Relaxed crystal structures

Y4BS3 (Cmmm), relaxed in r2SCAN:
{"group": "Cmmm", "cell": {"a": 7.858, "b": 11.021, "c": 3.874}, "sites": [["Y", "4g", 0.2722, 0, 0], ["Y", "4j", 0, 0.2655, 0.5], ["B", "2c", 0.5, 0, 0.5], ["S", "2d", 0, 0, 0.5], ["S", "4e", 0.25, 0.25, 0]]}

Er4BSe3 (Cmmm), relaxed in r2SCAN:
{"group": "Cmmm", "cell": {"a": 8.031, "b": 11.252, "c": 3.916}, "sites": [["Er", "4g", 0.2818, 0, 0], ["Er", "4j", 0, 0.2733, 0.5], ["B", "2c", 0.5, 0, 0.5], ["Se", "2d", 0, 0, 0.5], ["Se", "4e", 0.25, 0.25, 0]]}

Y4GeS3 (Cmmm), relaxed in r2SCAN:
{"group": "Cmmm", "cell": {"a": 7.952, "b": 11.266, "c": 3.99}, "sites": [["Y", "4g", 0.2518, 0, 0], ["Y", "4j", 0, 0.2519, 0.5], ["Ge", "2c", 0.5, 0, 0.5], ["S", "2d", 0, 0, 0.5], ["S", "4e", 0.25, 0.25, 0]]}

Y4BTe3 (Cmmm), relaxed in r2SCAN:
{"group": "Cmmm", "cell": {"a": 8.653, "b": 12.117, "c": 4.154}, "sites": [["Y", "4g", 0.2927, 0, 0], ["Y", "4j", 0, 0.2844, 0.5], ["B", "2c", 0.5, 0, 0.5], ["Te", "2d", 0, 0, 0.5], ["Te", "4e", 0.25, 0.25, 0]]}

Sc4GeTe3 (Cmmm), relaxed in PBEsol:
{"group": "Cmmm", "cell": {"a": 8.161, "b": 11.457, "c": 4.02}, "sites": [["Sc", "4g", 0.2774, 0, 0], ["Sc", "4j", 0, 0.2672, 0.5], ["Ge", "2c", 0.5, 0, 0.5], ["Te", "2d", 0, 0, 0.5], ["Te", "4e", 0.25, 0.25, 0]]}

Y4BS3 (Cmmm), relaxed in PBEsol:
{"group": "Cmmm", "cell": {"a": 7.745, "b": 10.87, "c": 3.823}, "sites": [["Y", "4g", 0.2696, 0, 0], ["Y", "4j", 0, 0.2632, 0.5], ["B", "2c", 0.5, 0, 0.5], ["S", "2d", 0, 0, 0.5], ["S", "4e", 0.25, 0.25, 0]]}
